Relaxed point defects in AgCd2AlTe4 (I-42m)

Each is one defect in a periodic cell, named by the atoms that it adds and removes. Nearby atoms may have rearranged, and its site needn't be the most stable one. Unless it was free, the lattice is the bulk crystal's, which may come from another functional.

Cd in place of one Ag atom (Ag11Al12Cd25Te48, charge +1), relaxed in r2SCAN+rVV10:
96
Lattice="-9.6457 -9.6457 -6.2628 9.6457 -9.6457 -6.2628 6.4305 -6.4305 12.5256" pbc="T T T"
Cd 0.041 -16.052 -9.364
Te 1.538 -17.753 -7.716
Te -1.542 -14.404 -7.735
Te 4.905 -14.388 -7.735
Ag 3.222 -16.063 -6.255
Al -6.409 -12.879 -6.3
Al -0.001 -12.863 -6.261
Al 6.418 -12.875 -6.223
Te 4.896 -17.749 -4.793
Te 1.536 -14.399 -4.789
Te 7.979 -14.407 -4.791
Te -7.942 -11.343 -4.757
Te -1.537 -11.32 -4.797
Te 4.882 -11.317 -4.792
Te -4.883 -7.974 -4.792
Te 1.537 -7.974 -4.794
Te 7.941 -7.95 -4.753
Cd 3.206 -19.279 -3.142
Cd -0.005 -16.075 -3.13
Cd 6.424 -16.08 -3.118
Cd -3.209 -12.858 -3.14
Cd 3.201 -12.866 -3.118
Cd 9.611 -12.884 -3.096
Cd 6.398 -9.69 -3.089
Cd -6.402 -9.604 -3.094
Cd 0.001 -9.647 -3.131
Cd -3.202 -6.428 -3.121
Cd 3.217 -6.446 -3.144
Te 4.757 -20.962 -1.471
Te 1.672 -17.614 -1.472
Te 8.112 -17.614 -1.471
Te -1.679 -14.534 -1.475
Te 4.747 -14.538 -1.467
Te -4.746 -11.185 -1.476
Te 1.671 -11.183 -1.469
Te 8.109 -11.185 -1.452
Te -1.672 -8.109 -1.468
Te 4.75 -8.104 -1.468
Te 1.677 -4.762 -1.472
Ag 6.431 -19.284 -0.003
Al 3.211 -16.08 0.001
Al 9.645 -16.075 0
Ag -0.003 -12.861 -0.004
Ag 6.419 -12.867 0.009
Ag -6.435 -12.849 -0.015
Al 3.21 -9.651 0.002
Al -3.212 -9.643 0.001
Al 9.641 -9.642 0.022
Ag 0.005 -6.437 0
Ag 6.427 -6.428 -0.002
Te -4.749 -14.533 1.45
Te 8.104 -20.961 1.469
Te 4.754 -17.615 1.469
Te 11.189 -17.621 1.467
Te 1.673 -14.531 1.469
Te 8.105 -14.542 1.468
Te -1.67 -11.185 1.471
Te 4.746 -11.187 1.474
Te 11.186 -11.188 1.472
Te 1.676 -8.11 1.471
Te 8.098 -8.103 1.475
Te 4.746 -4.746 1.47
Cd 3.228 -19.3 3.12
Cd 9.649 -19.277 3.144
Cd 0.029 -16.12 3.089
Cd 6.428 -16.078 3.13
Cd 12.838 -16.032 3.086
Cd 3.217 -12.866 3.134
Cd 9.634 -12.859 3.122
Cd -3.253 -12.828 3.096
Cd 0 -9.642 3.131
Cd 6.424 -9.65 3.128
Cd 3.213 -6.433 3.124
Te 7.961 -17.753 4.793
Te 1.547 -17.749 4.79
Te -1.512 -14.376 4.75
Te 4.892 -14.402 4.79
Te 11.318 -14.408 4.789
Te 1.53 -11.332 4.787
Te 7.961 -11.33 4.788
Te 4.888 -7.967 4.783
Te 1.544 -4.893 4.788
Al 12.843 -12.848 6.224
Ag 9.649 -9.661 6.246
Ag 3.215 -9.646 6.249
Al 6.431 -6.432 6.241
Ag 3.224 -16.075 6.26
Ag 9.637 -16.078 6.259
Al 6.43 -12.869 6.26
Al 0.02 -12.844 6.296
Te 4.884 -11.322 7.726
Te 11.329 -11.336 7.732
Te 7.969 -7.974 7.716
Cd 6.471 -9.682 9.355
Te 4.728 -8.133 11.007
Cd 6.428 -6.43 12.518

One Ag vacancy (Ag11Al12Cd24Te48, charge -1), relaxed in r2SCAN+rVV10:
95
Lattice="-9.6457 -9.6457 -6.2628 9.6457 -9.6457 -6.2628 6.4305 -6.4305 12.5256" pbc="T T T"
Cd -0.061 -16.138 -9.488
Te 1.531 -17.756 -7.773
Te -1.523 -14.421 -7.765
Te 4.893 -14.394 -7.735
Ag 3.204 -16.093 -6.29
Al -0.004 -12.875 -6.282
Al 6.454 -12.838 -6.301
Ag 3.23 -9.647 -6.263
Te 8.067 -8.068 -4.969
Te 4.886 -17.753 -4.796
Te 1.538 -14.406 -4.802
Te 7.96 -14.394 -4.789
Te -1.539 -11.333 -4.803
Te 4.903 -11.329 -4.79
Te -4.906 -7.966 -4.79
Te 1.542 -7.97 -4.789
Cd 9.714 -12.804 -3.219
Cd -6.495 -9.713 -3.21
Cd 6.5 -9.584 -3.216
Cd 3.215 -19.298 -3.125
Cd -0.005 -16.076 -3.131
Cd 6.432 -16.071 -3.131
Cd -3.221 -12.865 -3.125
Cd 3.22 -12.857 -3.145
Cd -0.004 -9.651 -3.133
Cd -3.229 -6.436 -3.139
Cd 3.215 -6.42 -3.121
Te 4.743 -20.973 -1.469
Te 1.671 -17.612 -1.462
Te 8.118 -17.609 -1.467
Te -1.681 -14.543 -1.458
Te 4.739 -14.541 -1.462
Te -4.779 -11.181 -1.488
Te 1.677 -11.191 -1.466
Te 8.118 -11.183 -1.512
Te -1.687 -8.119 -1.466
Te 4.772 -8.127 -1.5
Te 1.684 -4.747 -1.465
Ag -0.014 -19.272 0.03
Ag 6.43 -19.296 -0.002
Al 3.201 -16.072 0.019
Al 9.663 -16.063 -0.002
Ag -0.005 -12.857 0.016
Ag 6.45 -12.849 -0.029
Al -3.231 -9.664 -0.001
Al 3.23 -9.646 -0.013
Al 9.65 -9.649 -0.034
Ag -0.005 -6.425 -0.003
Ag 6.437 -6.439 -0.02
Al 3.197 -3.197 0.041
Te 1.585 -1.584 1.297
Te 8.115 -20.973 1.466
Te 4.755 -17.609 1.475
Te 11.201 -17.588 1.489
Te 1.656 -14.546 1.501
Te 8.112 -14.524 1.463
Te -1.704 -11.2 1.493
Te 4.765 -11.187 1.464
Te 11.18 -11.179 1.461
Te 1.689 -8.109 1.462
Te 8.115 -8.115 1.459
Te 4.761 -4.765 1.468
Cd 3.206 -19.286 3.142
Cd 9.648 -19.295 3.116
Cd 6.435 -16.06 3.133
Cd 3.213 -12.853 3.131
Cd 9.656 -12.857 3.143
Cd 0 -9.65 3.12
Cd 6.435 -9.639 3.134
Cd 3.22 -6.429 3.143
Cd 12.927 -16.138 3.216
Cd -0.066 -16.01 3.22
Cd -3.159 -12.923 3.221
Te 1.528 -17.759 4.794
Te 7.969 -17.753 4.79
Te 4.894 -14.385 4.805
Te 11.333 -14.393 4.791
Te 1.538 -11.318 4.795
Te 7.968 -11.315 4.805
Te 4.9 -7.968 4.808
Te 1.533 -4.87 4.774
Te -1.639 -14.495 4.968
Al -0.025 -12.885 6.223
Ag 3.201 -16.072 6.262
Al 12.884 -12.884 6.303
Al 6.428 -12.845 6.286
Ag 3.215 -9.644 6.282
Al 6.432 -6.431 6.299
Ag 3.227 -3.231 6.278
Te 11.325 -11.324 7.734
Te 4.906 -11.302 7.77
Te 7.963 -7.963 7.779
Te 4.895 -4.894 7.768
Cd 6.368 -9.58 9.493
Te 4.848 -8.005 11.236

Ag in place of one Cd atom (Ag13Al12Cd23Te48, charge -1), relaxed in r2SCAN+rVV10:
96
Lattice="-9.6457 -9.6457 -6.2628 9.6457 -9.6457 -6.2628 6.4305 -6.4305 12.5256" pbc="T T T"
Te -1.641 -17.586 -11.03
Ag 0.003 -16.077 -9.401
Te 1.501 -17.718 -7.753
Te -1.499 -14.433 -7.758
Te 4.884 -14.396 -7.727
Al 0.043 -19.279 -6.284
Ag -3.187 -16.055 -6.277
Ag 3.204 -16.105 -6.272
Al -0.039 -12.88 -6.284
Al 6.424 -12.86 -6.269
Al -6.427 -12.849 -6.253
Ag 3.209 -9.66 -6.27
Ag -3.228 -9.638 -6.259
Te -1.526 -17.761 -4.799
Te 4.9 -17.756 -4.781
Te 1.538 -14.391 -4.799
Te 7.967 -14.397 -4.794
Te -7.969 -11.311 -4.799
Te -1.537 -11.312 -4.788
Te 4.892 -11.329 -4.787
Te -4.905 -7.969 -4.79
Te 1.544 -7.969 -4.789
Cd 6.467 -9.618 -3.172
Cd 3.226 -19.309 -3.12
Cd 0.013 -16.078 -3.147
Cd 6.432 -16.072 -3.129
Cd -3.214 -12.858 -3.134
Cd 3.211 -12.872 -3.148
Cd 9.646 -12.846 -3.138
Cd -6.473 -9.612 -3.089
Cd -0.002 -9.647 -3.131
Cd -3.235 -6.43 -3.133
Cd 3.233 -6.433 -3.13
Te 4.747 -20.977 -1.455
Te 1.682 -17.614 -1.473
Te 8.108 -17.607 -1.475
Te -1.671 -14.544 -1.476
Te 4.748 -14.539 -1.47
Te -4.748 -11.182 -1.477
Te 1.686 -11.184 -1.477
Te 8.113 -11.176 -1.471
Te -1.682 -8.106 -1.47
Te 4.77 -8.112 -1.468
Te 1.689 -4.749 -1.471
Ag 6.409 -25.697 0.003
Ag 0.016 -19.299 0.008
Ag 6.453 -19.302 0.013
Al -3.205 -16.076 0.005
Al 3.222 -16.085 0.006
Al 9.651 -16.079 0
Ag -6.423 -12.863 0
Ag 0.008 -12.862 -0.005
Ag 6.44 -12.858 -0.013
Al -3.217 -9.649 0.004
Al 3.228 -9.643 -0.01
Ag 0.003 -6.425 -0.006
Te 1.69 -20.974 1.474
Te 8.075 -21.001 1.489
Te -1.668 -17.616 1.475
Te 4.75 -17.624 1.471
Te 11.183 -17.613 1.479
Te -4.745 -14.54 1.477
Te 1.686 -14.537 1.472
Te 8.106 -14.541 1.466
Te -1.674 -11.189 1.472
Te 4.765 -11.181 1.466
Te 11.187 -11.195 1.482
Te 1.685 -8.106 1.464
Te 4.755 -4.757 1.471
Cd 9.607 -19.329 3.098
Cd 0.002 -16.066 3.143
Cd 6.431 -16.089 3.129
Cd 12.858 -16.079 3.134
Cd 3.224 -12.852 3.129
Cd 9.65 -12.867 3.133
Cd 0.004 -9.642 3.13
Cd 6.453 -9.639 3.118
Cd 3.222 -6.426 3.131
Cd 3.248 -19.329 3.177
Cd -3.214 -12.86 3.152
Te 1.534 -17.754 4.786
Te 7.96 -17.764 4.792
Te -1.521 -14.393 4.797
Te 4.894 -14.401 4.79
Te 11.315 -14.402 4.789
Te 1.55 -11.322 4.781
Te 7.97 -11.324 4.796
Te 4.909 -7.966 4.786
Te 1.538 -4.889 4.789
Al 6.432 -12.864 6.263
Al 12.88 -12.907 6.29
Al -0.014 -12.82 6.286
Ag 3.22 -9.635 6.257
Te 4.891 -11.325 7.733
Cd 6.432 -9.646 9.397
Te 4.758 -8.113 11.051
